Relaxed structures: amorphous SiO2/HfO2 with an oxide layer of 75% Na and 25% B

Each slab has the added oxide between SiO2 below and HfO2 above. Learned potentials melted, quenched and relaxed it. DFT then relaxed only its middle, for up to 12 steps.

A slab (B2Hf24Na6O102Si24), relaxed in r2SCAN:
158
Lattice="10.5 0 0 0 10.5 0 0 0 28" pbc="T T F"
O 6.726 3.791 5.03
O 4.233 2.712 5.1
O 1.91 1.123 5.49
O 9.252 4.657 5.526
Si 5.255 3.833 5.715
O 4.84 5.424 5.694
O 0.233 6.815 5.843
O 0.331 9.541 5.865
Si 3.357 1.663 6.016
Si 7.985 3.82 6.058
O 4.16 0.255 6.244
O 8.543 8.26 6.319
O 8.288 2.269 6.377
Si 10.364 5.351 6.482
Si 10.164 8.204 6.478
Si 1.011 0.326 6.591
O 1.026 4.237 6.625
O 6.202 9.382 6.718
O 4.175 7.852 6.85
Si 4.406 6.244 7.06
Si 4.647 9.438 7.097
O 10.489 1.35 7.296
O 2.946 2.609 7.297
O 5.408 3.419 7.312
O 7.623 4.59 7.448
Si 7.622 9.087 7.372
O 3.037 5.492 7.45
Si 8.918 1.454 7.615
Si 2.288 4.052 7.626
O 8.337 10.475 7.708
O 1.908 10.267 7.815
O 9.9 5.67 8.014
O 10.433 8.205 8.092
Si 6.268 4.406 8.301
O 5.475 5.844 8.268
O 4.267 9.809 8.638
O 7.386 8.302 8.757
O 8.599 2.178 9.012
Si 10.288 6.881 9.02
O 2.003 4.042 9.236
Si 2.75 10.128 9.18
O 6.596 3.764 9.753
O 1.137 6.479 9.767
O 2.864 1.024 9.97
O 9.209 7.22 10.177
O 2.082 9.047 10.165
Si 7.904 2.878 10.257
Si 8.017 8.345 10.279
Si 1.876 5.183 10.386
Na 4.925 1.947 10.746
O 8.283 9.916 10.656
O 9.046 3.739 10.974
O 3.248 5.748 11.008
O 0.68 2.023 11.1
O 7.228 1.776 11.228
Si 2.21 1.457 11.433
O 7.134 7.765 11.504
O 0.881 4.657 11.577
Si 10.45 3.32 11.727
Si 1.489 9.082 11.724
Si 7.467 0.251 11.817
O 5.961 10.084 11.825
O 3.186 2.522 12.02
O 4.66 7.79 12.011
O 10.463 8.965 12.047
O 2.03 0.05 12.274
Si 3.441 6.791 12.269
Na 10.207 6.788 12.44
O 2.131 7.725 12.43
Si 6.005 8.539 12.439
O 10.04 2.998 13.216
O 8.024 0.272 13.311
O 3.687 5.815 13.519
Na 10.332 0.168 13.609
Na 3.515 3.533 13.862
O 6.39 8.623 13.985
Si 10.31 2.965 14.84
O 1.456 3.031 14.916
B 4.134 6.049 14.853
Hf 7.018 10.224 15.134
O 9.745 1.536 15.321
O 4.173 7.321 15.298
O 5.824 1.164 15.403
O 9.548 4.274 15.389
Na 6.666 3.299 15.512
O 4.441 4.902 15.508
O 3.121 1.574 15.783
B 2.368 2.674 15.914
O 8.268 10.076 16.671
O 2.619 3.565 16.937
O 5.819 9.596 16.895
Hf 4.477 0.881 17.158
O 8.156 2.763 17.212
Hf 4.543 7.944 17.174
Na 9.846 8.201 17.207
O 0.476 10.115 17.175
O 0.177 6.127 17.259
O 5.795 6.264 17.274
Hf 9.586 1.075 17.41
O 0.281 2.77 17.375
O 5.302 2.883 17.397
Hf 9.638 4.43 17.436
O 3.332 9.536 17.543
Hf 4.292 4.704 17.654
O 3.179 6.602 17.753
O 2.94 1.282 18.563
O 8.116 8.029 18.625
Hf 6.867 2.755 18.725
O 8.104 4.81 18.652
Hf 7.066 9.757 18.668
Hf 1.687 10.005 18.685
Hf 1.748 2.872 18.804
Hf 1.502 6.217 18.758
O 8.176 0.93 18.942
Hf 6.97 6.426 18.863
O 5.648 0.932 19.012
O 2.891 4.54 19.148
O 0.866 8.113 19.171
O 5.547 8.124 19.179
O 0.414 1.103 19.262
O 0.312 4.516 19.253
O 5.641 4.576 19.269
O 1.555 2.826 20.883
O 6.804 2.828 20.883
O 1.552 6.316 20.885
O 6.803 6.318 20.885
O 1.55 9.817 20.881
O 6.8 9.822 20.879
O 4.277 2.818 21.083
O 9.525 2.82 21.077
O 4.275 6.316 21.084
O 9.525 6.319 21.081
O 4.272 9.814 21.077
O 9.524 9.82 21.071
Hf 0.138 1.07 21.363
Hf 5.386 1.066 21.365
Hf 0.141 4.569 21.367
Hf 5.391 4.568 21.371
Hf 0.137 8.069 21.364
Hf 5.386 8.066 21.367
Hf 2.802 2.816 22.471
Hf 8.053 2.818 22.467
Hf 2.801 6.314 22.472
Hf 8.053 6.319 22.47
Hf 2.8 9.812 22.468
Hf 8.052 9.818 22.463
O 1.504 1.07 22.837
O 6.755 1.072 22.836
O 1.508 4.569 22.845
O 6.758 4.571 22.846
O 1.504 8.066 22.84
O 6.756 8.073 22.838
O 3.945 1.061 22.89
O 9.197 1.066 22.888
O 3.95 4.564 22.897
O 9.2 4.567 22.891
O 3.946 8.066 22.895
O 9.197 8.072 22.889

A slab (B2Hf24Na6O102Si24), relaxed in r2SCAN:
158
Lattice="10.5 0 0 0 10.5 0 0 0 29" pbc="T T F"
O 2.177 1.953 5.333
O 4.917 3.121 5.595
O 10.025 1.533 5.751
O 7.594 2.522 5.847
O 1.139 9.95 5.853
O 7.888 10.375 5.98
Si 1.027 1.058 6.111
Si 3.613 2.255 6.106
O 4.228 0.771 6.28
Si 8.544 1.323 6.395
Si 6.32 3.353 6.432
O 6.665 4.953 6.439
O 7.317 7.693 6.377
O 0.892 7.412 6.591
O 9.104 5.886 6.712
O 3.289 8.769 6.731
O 0.946 4.78 6.934
Si 1.653 8.799 6.9
Si 7.544 6.204 7.019
Si 7.343 9.203 6.98
Si 0.102 6.146 7.241
Si 4.272 9.977 7.249
O 3.107 3.1 7.406
O 5.803 9.532 7.372
O 1.308 1.248 7.716
O 6.145 2.661 7.91
Si 2.081 4.221 7.941
O 8.712 1.345 8.04
O 3.034 5.487 8.297
O 8.376 9.32 8.26
O 1.35 9.315 8.441
O 3.615 0.023 8.634
O 7.179 6.339 8.598
Si 2.012 0.276 8.828
O 10.498 6.438 8.821
Si 8.544 0.18 9.164
O 5.12 4.517 9.254
Si 5.678 3.03 9.432
O 1.522 3.723 9.362
Si 4.043 5.652 9.515
O 4.833 7.044 9.656
Si 6.445 6.846 9.941
O 7.198 0.276 10.091
O 9.806 0.265 10.175
O 4.496 2.178 10.191
O 2.073 0.892 10.312
O 8.909 5.119 10.308
O 6.995 3.212 10.359
Si 10.193 6.083 10.411
O 7.05 8.227 10.352
Si 1.956 4.311 10.813
O 3.176 5.366 10.843
Si 3.213 1.752 11.114
Si 7.647 4.505 11.091
O 6.599 5.747 11.142
Si 6.95 9.586 11.244
O 0.659 5.077 11.336
O 10.213 7.377 11.369
O 2.389 3.049 11.691
Na 3.629 8.944 11.85
Si 9.682 10.475 11.788
O 8.382 9.553 12.041
O 5.698 9.621 12.168
O 0.51 9.695 12.251
O 3.609 0.938 12.442
O 8.155 3.988 12.535
Si 0.537 8.096 12.647
O 9.476 1.31 12.682
O 2.049 7.697 12.874
Na 10.487 3.542 13.123
B 7.311 3.543 13.568
O 7.256 2.195 13.853
Si 3.362 1.431 14.003
Si 8.654 1.355 14.14
O 4.095 2.921 14.128
O 10.232 7.984 14.074
O 1.793 1.712 14.225
O 6.627 4.472 14.232
Na 5.924 9.693 14.407
Na 2.297 6.18 14.47
O 8.349 10.362 14.665
O 3.972 0.376 15.04
O 9.554 2.391 14.989
B 3.726 3.779 15.117
Na 1.895 9.666 15.107
O 0.835 4.481 15.181
O 4.142 5.075 15.208
O 7.338 7.503 15.29
Hf 8.931 8.578 15.475
Hf 6.7 5.624 15.824
Hf 0.884 2.425 15.9
Na 5.373 2.014 16.039
O 0.44 0.506 16.271
O 3.089 3.295 16.282
O 8.45 4.888 16.42
O 7.377 1.52 16.651
Hf 0.114 5.332 16.817
O 9.708 7.167 16.82
O 5.283 6.602 17.017
O 5.95 4.074 17.104
O 2.127 6.159 17.087
Hf 4.064 4.931 17.321
Hf 8.14 3.105 17.442
O 10.285 3.428 17.393
O 8.932 9.479 17.401
O 2.136 9.257 17.528
O 5.576 9.439 17.54
Hf 7.24 0.1 18.14
Hf 0.385 10.44 18.142
Hf 3.815 10.347 18.227
O 2.092 1.29 18.312
O 5.42 1.328 18.365
O 9.075 1.433 18.481
Hf 2.062 7.458 18.694
Hf 5.677 7.587 18.766
Hf 9.035 7.551 18.777
O 0.246 5.887 18.917
O 7.39 6.113 18.941
O 3.832 5.95 19.023
O 0.309 8.557 19.115
O 3.843 8.537 19.198
O 7.361 8.678 19.173
O 7.452 3.301 19.529
O 3.848 3.318 19.672
O 0.38 3.243 19.963
O 0.351 0.733 20.12
O 3.818 0.725 20.113
O 7.262 0.791 20.117
Hf 2.107 2.236 20.239
Hf 5.568 2.229 20.203
Hf 9.184 2.257 20.367
O 2.086 6.71 20.699
O 5.588 6.709 20.694
O 9.101 6.706 20.698
Hf 0.358 5.172 20.898
Hf 3.858 5.176 20.896
Hf 7.363 5.173 20.896
O 2.107 4.187 21.395
O 5.608 4.189 21.393
O 9.107 4.183 21.403
O 2.091 9.28 21.376
O 5.597 9.282 21.364
O 9.091 9.276 21.378
Hf 0.337 10.379 21.923
Hf 3.838 10.381 21.913
Hf 7.339 10.381 21.924
O 2.097 1.217 22.078
O 5.595 1.217 22.08
O 9.098 1.213 22.096
Hf 2.094 7.612 22.505
Hf 5.595 7.617 22.499
Hf 9.097 7.609 22.506
O 0.348 6.358 22.643
O 3.847 6.362 22.637
O 7.348 6.364 22.634
O 0.343 8.799 23.224
O 3.85 8.803 23.216
O 7.337 8.802 23.224

A slab (B2Hf24Na6O102Si24), relaxed in r2SCAN:
158
Lattice="10.5 0 0 0 10.5 0 0 0 28" pbc="T T F"
O 7.251 0.693 5.306
O 0.292 7.362 5.337
O 4.544 0.043 5.39
O 9.718 9.804 5.422
O 3.735 7.748 5.531
O 1.915 9.595 5.462
O 5.562 2.706 5.78
O 0.119 4.393 5.755
Si 5.759 1.071 5.943
Si 0.486 8.895 5.906
Si 3.477 9.357 5.912
Si 8.717 0.44 6.038
O 9.642 1.796 6.036
O 4.323 5.068 6.036
Si 0.344 5.976 6.233
Si 3.5 6.407 6.493
Si 10.071 3.192 6.749
Si 5.507 4.121 6.652
O 1.92 6.02 6.711
O 6.832 5.11 6.783
O 9.479 6.137 7.163
O 5.866 0.78 7.539
O 8.721 3.647 7.513
O 0.529 8.757 7.54
O 3.595 9.379 7.54
O 8.28 10.356 7.509
Si 8.234 5.179 7.65
O 4.152 6.838 7.92
O 6.113 8.684 7.926
O 0.654 3.058 7.965
O 5.189 3.599 8.16
Si 6.819 10.139 8.193
Si 4.563 8.34 8.344
O 0.574 0.648 8.537
Si 0.458 9.596 8.913
O 8.063 5.548 9.185
Si 0.799 2.073 9.286
Si 4.557 4.265 9.485
O 3.046 4.685 9.609
Na 2.415 6.727 9.564
O 6.722 10.409 9.765
O 5.575 5.461 9.933
O 4.213 8.388 9.93
O 1.39 8.688 9.965
O 9.69 9.44 10.004
O 2.208 2.037 10.159
O 10.043 2.288 10.311
O 4.862 2.912 10.335
O 9.95 6.884 10.418
Si 8.727 5.849 10.61
Si 0.031 8.32 10.882
Si 3.669 2.072 10.969
O 4.389 0.627 11.094
Si 5.935 0.048 11.172
O 9.47 4.581 11.261
Na 1.774 4.409 11.417
Si 5.936 5.847 11.45
O 7.498 6.366 11.541
Si 4.308 8.351 11.632
Si 9.632 3.032 11.718
O 5.746 9.117 11.881
O 4.791 6.824 11.996
O 6.943 0.836 12.103
O 5.867 4.501 12.315
O 3.52 2.939 12.379
O 0.213 8.262 12.476
O 0.469 2.832 12.597
O 3.174 8.839 12.581
O 8.344 2.782 12.668
O 1.591 6.237 12.694
Si 4.806 3.635 13.177
B 0.812 7.222 13.243
Si 7.2 1.799 13.355
O 5.756 2.477 13.729
Si 0.56 3.139 14.241
O 4.266 4.66 14.303
Na 8.295 5.138 14.303
O 0.047 4.659 14.412
Na 5.228 8.547 14.501
O 2.12 3.363 14.632
Hf 2.106 5.398 14.571
O 0.657 7.213 14.6
Na 1.792 9.43 14.596
O 7.609 1.169 14.728
O 10.338 1.976 15.017
O 6.232 6.242 14.956
O 3.731 6.731 15.034
B 4.905 5.781 15.164
O 5.39 0.012 16.481
O 1.529 0.369 16.611
Na 3.596 1.523 16.594
O 4.845 5.349 16.604
O 8.796 5.47 16.591
O 1.758 5.569 16.602
O 8.667 7.916 16.571
O 8.803 0.052 16.721
Hf 6.997 1.207 16.673
O 1.803 8.148 16.695
Hf 10.49 6.997 16.847
O 5.252 7.915 16.817
Hf 10.297 1.395 16.935
Hf 7.008 6.77 16.946
O 5.832 2.762 17.105
Hf 3.454 7.005 17.14
O 8.451 2.555 17.356
O 0.261 3.156 17.898
O 3.294 3.157 18.054
Hf 5.035 4.117 18.182
Hf 8.899 4.274 18.154
Hf 5.214 9.493 18.218
Hf 1.802 9.644 18.201
Hf 1.785 4.336 18.277
Hf 8.694 9.31 18.262
O 10.482 8.313 18.351
O 6.97 5.307 18.499
O 7.01 8.172 18.491
O 6.972 0.294 18.636
O 0.001 5.66 18.609
O 3.476 8.371 18.574
O 3.517 0.315 18.687
O 10.488 0.343 18.739
O 3.448 5.662 18.723
O 1.737 4.431 20.338
O 5.237 4.429 20.336
O 8.734 4.431 20.339
O 1.738 9.681 20.335
O 5.235 9.678 20.337
O 8.734 9.681 20.334
O 1.737 1.707 20.531
O 5.236 1.704 20.531
O 8.736 1.707 20.53
O 1.735 6.956 20.529
O 5.236 6.953 20.531
O 8.735 6.955 20.53
Hf 3.485 0.59 20.822
Hf 6.985 0.59 20.821
Hf 10.486 0.593 20.818
Hf 3.485 5.84 20.819
Hf 6.985 5.84 20.822
Hf 10.485 5.841 20.822
Hf 1.737 3.176 21.922
Hf 5.237 3.175 21.92
Hf 8.736 3.176 21.921
Hf 1.737 8.426 21.918
Hf 5.236 8.424 21.92
Hf 8.736 8.426 21.918
O 3.486 2.026 22.348
O 6.987 2.026 22.347
O 10.486 2.028 22.346
O 3.487 4.467 22.292
O 6.983 4.467 22.294
O 10.486 4.469 22.294
O 3.485 7.276 22.344
O 6.986 7.276 22.346
O 10.486 7.279 22.346
O 3.485 9.717 22.294
O 6.986 9.717 22.293
O 10.485 9.719 22.287

A slab (B2Hf24Na6O102Si24), relaxed in r2SCAN:
158
Lattice="10.5 0 0 0 10.5 0 0 0 28" pbc="T T F"
O 6.674 5.241 5.219
O 9.338 4.465 5.359
O 8.583 6.984 5.448
O 5.724 2.921 5.463
O 5.652 0.36 5.592
O 0.932 2.723 5.735
O 3.814 4.537 5.674
O 0.122 8.522 5.691
O 7.84 9.416 5.687
Si 8.158 5.497 5.848
O 5.369 8.294 5.839
O 1.144 0.239 5.933
Si 5.435 4.437 5.918
O 3.397 1.702 6.026
O 3.029 6.829 6.055
Si 9.041 8.372 6.105
Si 5.002 1.686 6.209
Si 0.051 3.935 6.313
Si 6.322 9.556 6.253
Si 1.845 1.586 6.436
O 1.177 5.092 6.535
Si 1.333 9.261 6.537
Si 2.759 5.348 6.637
O 2.973 9.179 6.58
Si 4.019 7.942 6.671
O 5.596 4.886 7.48
O 8.157 5.403 7.476
O 9.838 3.473 7.708
O 8.956 8.503 7.726
O 5.412 1.902 7.754
O 6.14 9.698 7.871
O 1.737 1.59 8.056
O 4.577 7.365 8.107
O 0.969 8.95 8.094
O 3.217 5.222 8.219
Si 8.679 4.283 8.526
Si 4.744 5.787 8.533
Si 9.995 9.21 8.739
O 9.903 0.354 8.789
O 7.448 3.324 8.984
Si 6.4 2.075 9.098
Si 0.848 0.982 9.239
Si 6.015 9.853 9.447
O 7.096 0.635 9.501
O 9.224 5.089 9.821
O 5.335 5.898 10.004
O 4.674 0.028 10.12
O 6.162 8.424 10.159
O 9.825 8.581 10.175
O 5.607 2.368 10.516
O 1.394 0.826 10.642
Na 7.607 6.808 10.622
Si 5.033 7.38 10.972
O 3.531 7.787 10.981
Si 5.145 1.011 11.36
Si 9.545 5.13 11.496
O 0.001 3.814 11.671
Na 6.229 4.426 11.681
O 10.242 6.657 11.777
Si 9.834 8.237 11.773
Na 2.567 9.648 11.782
O 6.247 0.084 12.169
O 8.266 8.49 12.221
O 8.185 5.175 12.261
O 5.741 6.903 12.283
O 3.998 1.331 12.421
O 0.26 9.321 12.57
O 8.697 0.473 12.723
O 2.28 3.319 12.767
Na 3.612 5.787 12.854
Si 7.534 9.854 12.902
Si 0.712 3.097 12.967
O 4.797 3.836 13.066
O 0.452 1.517 13.287
Si 3.715 2.754 13.336
Si 10.121 0.135 13.454
Na 7.093 6.709 13.914
O 0.177 4.074 14.149
O 7.165 9.458 14.401
Na 5.143 0.276 14.58
O 3.584 2.193 14.826
O 3.703 6.536 14.912
O 3.605 9.033 14.919
O 9.821 10.076 14.914
B 4.026 7.794 15.274
B 10.442 4.057 15.475
O 10.288 2.902 16.196
O 10.26 5.219 16.197
Hf 8.347 9.47 16.246
O 7.393 7.496 16.275
O 7.268 0.833 16.391
O 2.197 4.178 16.493
O 4.753 7.823 16.521
O 2.075 0.715 16.639
O 4.584 0.612 16.729
O 4.754 4.187 16.701
Hf 3.383 2.457 16.825
O 7.748 4.18 16.825
O 2.248 7.665 16.817
Hf 3.361 5.795 16.873
Hf 3.179 9.54 16.969
Hf 8.527 2.234 17.109
Hf 8.588 6.109 17.096
O 9.703 8.006 17.144
O 9.503 0.328 17.475
Hf 5.959 0.652 18.141
Hf 0.739 4.179 18.073
Hf 5.967 7.712 18.119
O 7.111 9.402 18.1
Hf 0.776 0.853 18.177
Hf 6.073 4.176 18.186
Hf 0.833 7.562 18.198
O 1.91 2.551 18.392
O 1.898 5.797 18.417
O 7.099 2.359 18.517
O 7.108 6.037 18.476
O 1.544 9.481 18.455
O 4.605 2.432 18.586
O 4.584 6.013 18.559
O 4.506 9.383 18.627
O 9.838 2.582 18.676
O 9.861 5.883 18.673
O 0.456 0.706 20.287
O 5.704 0.698 20.282
O 0.45 4.215 20.284
O 5.698 4.201 20.277
O 0.458 7.72 20.294
O 5.706 7.696 20.285
O 3.175 0.704 20.479
O 8.425 0.705 20.483
O 3.169 4.204 20.47
O 8.422 4.21 20.477
O 3.176 7.707 20.482
O 8.428 7.709 20.489
Hf 4.285 2.455 20.759
Hf 9.535 2.459 20.764
Hf 4.289 5.953 20.761
Hf 9.54 5.959 20.773
Hf 4.291 9.454 20.766
Hf 9.544 9.459 20.778
Hf 1.702 0.708 21.872
Hf 6.951 0.702 21.87
Hf 1.701 4.207 21.867
Hf 6.947 4.203 21.865
Hf 1.707 7.709 21.877
Hf 6.952 7.702 21.874
O 0.401 2.466 22.238
O 5.65 2.454 22.236
O 5.654 5.947 22.239
O 0.409 5.963 22.247
O 5.655 9.451 22.243
O 2.845 2.458 22.289
O 8.092 2.455 22.289
O 2.851 5.953 22.288
O 8.097 5.952 22.298
O 0.407 9.467 22.258
O 2.85 9.459 22.294
O 8.097 9.456 22.3

A slab (B2Hf24Na6O102Si24), relaxed in r2SCAN:
158
Lattice="10.5 0 0 0 10.5 0 0 0 28" pbc="T T F"
O 9.456 5.36 5.116
O 6.75 5.894 5.137
O 4.896 7.964 5.112
O 4.37 0.25 5.412
O 0.571 7.324 5.412
O 1.628 4.806 5.498
O 2.514 9.02 5.513
O 4.18 5.397 5.57
Si 5.356 6.507 5.731
Si 4.083 9.208 5.836
O 6.089 2.103 5.879
O 3.513 2.834 5.857
Si 8.049 5.33 5.943
Si 0.357 5.767 5.851
O 0.042 10.028 5.866
Si 1.043 8.726 6.073
Si 4.574 1.642 6.23
Si 3.06 4.377 6.171
O 7.927 3.803 6.451
O 8.487 1.21 6.648
Si 7.349 2.369 6.859
Si 9.803 0.37 7.07
O 8.207 6.273 7.263
O 5.62 6.753 7.313
O 4.476 9.098 7.417
O 0.142 5.611 7.472
O 1.114 8.47 7.665
O 4.504 1.344 7.835
O 0.369 1.413 7.775
O 2.906 4.525 7.794
O 9.441 9.755 8.199
Si 4.758 7.742 8.251
O 6.78 2.412 8.396
Si 9.351 6.058 8.377
O 3.315 7.041 8.417
Si 0.017 8.71 8.823
Si 5.424 1.877 9.035
Si 2.871 5.609 9.012
O 9.407 7.477 9.061
Si 0.74 1.353 9.364
O 9.061 4.88 9.497
O 2.283 1.751 9.66
O 5.368 8.072 9.731
O 1.51 5.172 9.819
O 4.547 2.965 9.89
O 0.608 10.309 9.895
O 10.286 2.479 10.04
O 5.858 0.725 10.078
O 0.894 8.082 10.106
O 3.792 5.772 10.381
Si 9.48 3.757 10.6
Si 3.294 2.359 10.74
Si 5.857 8.079 11.316
Si 1.229 9.191 11.293
O 8.2 3.214 11.425
Si 1.548 4.756 11.405
Na 9.415 7.049 11.356
Si 3.349 6.842 11.573
O 7.342 7.72 11.604
O 2.704 8.344 11.647
Si 5.511 0.658 11.651
O 2.457 3.407 11.666
O 10.472 4.505 11.703
O 4.028 1.356 11.825
O 5.552 9.595 12.043
O 1.617 0.117 12.147
O 4.803 7.148 12.23
O 10.472 8.799 12.342
O 2.22 5.903 12.355
O 9.047 0.886 12.492
O 6.524 1.514 12.596
Si 8.056 2.136 12.656
Na 7.903 9.301 13.005
Hf 0.108 0.004 13.456
Na 2.565 1.932 13.541
Na 3.376 8.416 13.995
O 8.313 2.916 14.069
O 0.501 1.665 14.554
O 0.68 4.555 14.675
O 1.592 9.598 14.778
O 9.075 9.887 14.906
Hf 9.897 3.149 15.32
O 3.531 6.358 15.281
O 3.425 3.172 15.387
Hf 2.285 4.796 15.666
Na 6.526 3.731 15.895
B 1.518 10.101 15.975
B 4.469 6.502 16.289
Si 9.306 10.398 16.373
O 8.808 4.288 16.634
O 2.509 0.218 16.7
O 9.118 1.519 16.659
O 4.859 7.694 16.841
O 0.371 10.01 16.819
Hf 3.173 2.079 17.014
O 1.293 3.034 16.952
O 4.96 5.397 16.996
O 5.107 1.813 17.37
O 1.611 5.518 17.449
O 8.395 9.915 17.64
O 8.59 6.803 17.916
O 2.579 8.493 18.242
Na 5.005 9.864 18.239
O 7.212 3.208 18.526
Hf 8.552 4.88 18.482
Hf 8.587 1.585 18.666
O 3.275 3.213 18.73
Hf 5.223 6.734 18.657
Hf 1.242 3.91 18.776
Hf 1.522 6.995 18.838
Hf 1.483 10.046 18.762
O 9.876 3.158 18.91
Hf 8.433 8.378 18.963
Hf 5.413 2.577 19.122
O 6.455 8.252 19.068
O 0.075 8.382 19.108
O 3.121 0.584 19.291
O 10.256 0.592 19.339
O 6.702 5.577 19.326
O 10.465 5.568 19.348
O 6.708 0.925 19.374
O 3.329 6.133 19.385
O 1.526 4.364 20.936
O 5.033 4.365 20.938
O 8.527 4.361 20.939
O 1.526 9.614 20.935
O 5.036 9.614 20.937
O 8.527 9.612 20.94
O 1.525 1.637 21.128
O 5.028 1.639 21.13
O 8.525 1.637 21.136
O 1.528 6.888 21.127
O 5.03 6.889 21.131
O 8.528 6.887 21.133
Hf 3.278 0.525 21.419
Hf 6.777 0.521 21.424
Hf 10.275 0.522 21.422
Hf 3.278 5.774 21.419
Hf 6.779 5.772 21.423
Hf 10.277 5.773 21.421
Hf 1.527 3.108 22.517
Hf 5.028 3.108 22.52
Hf 8.527 3.108 22.523
Hf 1.529 8.358 22.518
Hf 5.031 8.358 22.52
Hf 8.53 8.357 22.522
O 3.276 1.96 22.943
O 6.774 1.958 22.95
O 10.278 1.96 22.947
O 3.276 4.401 22.889
O 6.777 4.398 22.896
O 10.276 4.4 22.894
O 3.279 7.211 22.945
O 6.779 7.207 22.949
O 10.281 7.21 22.945
O 6.778 9.648 22.898
O 3.279 9.651 22.888
O 10.278 9.65 22.895

A slab (B2Hf24Na6O102Si24), relaxed in r2SCAN:
158
Lattice="10.5 0 0 0 10.5 0 0 0 28" pbc="T T F"
O 3.771 7.743 5.164
O 9.585 5.311 5.268
O 9.933 0.17 5.442
O 9.465 2.635 5.391
O 1.26 6.575 5.441
O 5.697 9.625 5.445
O 1.648 9.165 5.542
O 7.476 1.032 5.805
O 9.752 8.157 5.821
O 6.062 6.858 5.935
Si 2.315 7.725 5.861
Si 10.224 6.617 6.006
Si 5.131 8.196 5.951
O 4.958 1.707 6.141
Si 9.016 1.282 6.159
Si 9.757 3.975 6.196
Si 0.182 9.459 6.158
Si 6.038 0.501 6.268
O 5.662 4.224 6.51
O 0.708 3.971 6.913
Si 4.71 3.021 7.079
O 3.136 3.356 7.107
Si 5.891 5.716 7.109
O 8.655 4.036 7.385
O 2.402 7.455 7.471
O 4.741 8.423 7.522
O 9.818 6.382 7.577
O 0.458 9.829 7.734
O 6.136 0.165 7.827
O 9.345 1.273 7.779
Si 1.774 3.389 7.978
O 4.539 5.926 8.001
O 7.151 5.95 8.098
Si 8.667 5.42 8.218
Si 3.788 7.325 8.277
O 1.317 1.88 8.409
Si 0.189 0.711 8.568
O 5.104 2.772 8.624
O 2.064 4.425 9.223
Si 6.076 0.008 9.441
O 9.058 5.107 9.744
O 3.214 6.992 9.78
Na 0.796 8.547 9.795
O 7.011 9.243 9.856
O 10.483 0.291 10.083
O 6.694 1.419 10.082
Si 5.704 2.756 10.106
O 4.584 10.436 10.114
O 0.769 6.436 10.196
Si 2.225 5.711 10.253
O 6.428 4.125 10.514
O 8.982 7.539 10.659
Si 9.79 6.122 10.77
O 6.464 6.815 10.872
O 4.416 2.434 11.011
Si 7.44 8.12 11.029
O 2.304 0.865 11.143
Si 3.915 0.901 11.316
Na 8.247 0.514 11.408
Si 0.857 0.259 11.565
Si 6.329 5.356 11.608
O 2.506 5.276 11.763
O 0.845 9.262 12.008
O 10.009 5.458 12.208
O 4.934 5.244 12.326
O 10.428 1.3 12.403
O 7.568 8.885 12.391
O 7.531 5.24 12.642
O 4.422 0.608 12.786
Si 3.521 5.003 13.054
Na 9.644 8.526 13.203
O 8.277 1.258 13.446
Si 8.936 5.142 13.419
B 9.615 1.072 13.55
O 3.221 3.553 13.681
O 5.967 3.214 14.124
O 9.145 3.756 14.16
O 3.376 6.192 14.188
O 9.087 6.471 14.341
Hf 4.421 1.924 14.351
Na 6.85 9.305 14.508
Na 1.151 2.575 14.552
O 10.208 0.683 14.669
Hf 7.563 2.544 14.918
O 2.844 0.977 15.111
O 5.966 0.842 15.178
B 4.285 6.646 15.173
Na 1.825 8.237 15.191
O 5.566 6.199 15.265
O 9.43 8.751 15.514
Si 9.362 7.157 15.794
O 3.834 7.649 16.01
O 0.306 6.645 16.34
O 7.511 3.991 16.451
Hf 10.025 0.013 16.637
O 7.978 1.459 16.697
O 0.779 1.746 16.789
O 4.349 2.307 16.847
O 8.083 6.84 16.761
O 1.311 9.708 16.887
Hf 2.636 0.685 17.03
Hf 6.366 5.578 17.028
O 6.729 9.24 17.117
Hf 5.917 0.482 17.15
O 4.364 5.538 17.504
O 4.152 9.892 17.639
Hf 4.152 7.76 18.023
O 9.918 4.401 18.096
Hf 7.841 2.918 18.249
O 2.1 4.426 18.209
Hf 0.697 6.023 18.198
O 9.193 9.729 18.213
Hf 4.107 3.669 18.341
Hf 0.71 2.907 18.399
Hf 7.992 8.26 18.381
O 6.144 4.171 18.537
O 6.077 7.12 18.639
O 2.451 7.089 18.749
O 6.309 1.588 18.777
O 2.581 1.88 18.779
O 9.509 1.877 18.863
O 9.578 6.995 18.878
O 4.302 3.03 20.446
O 7.801 3.031 20.449
O 0.797 3.031 20.452
O 0.802 8.281 20.462
O 4.304 8.282 20.462
O 7.805 8.285 20.463
O 0.801 0.504 20.649
O 4.301 0.502 20.648
O 0.803 5.756 20.65
O 4.303 5.756 20.645
O 7.801 0.503 20.656
O 7.802 5.758 20.651
Hf 2.551 1.62 20.932
Hf 6.051 1.618 20.934
Hf 9.55 1.621 20.938
Hf 2.553 6.873 20.943
Hf 6.052 6.873 20.942
Hf 9.553 6.874 20.944
Hf 0.801 4.284 22.036
Hf 4.301 4.283 22.03
Hf 7.8 4.282 22.034
Hf 0.801 9.538 22.045
Hf 4.301 9.537 22.046
Hf 7.801 9.535 22.049
O 2.553 2.991 22.401
O 6.05 2.989 22.403
O 9.548 2.991 22.409
O 2.551 8.243 22.416
O 6.053 8.241 22.418
O 9.554 8.243 22.419
O 2.551 0.187 22.466
O 6.048 0.184 22.47
O 9.552 0.186 22.47
O 2.553 5.431 22.464
O 6.049 5.43 22.463
O 9.551 5.431 22.464
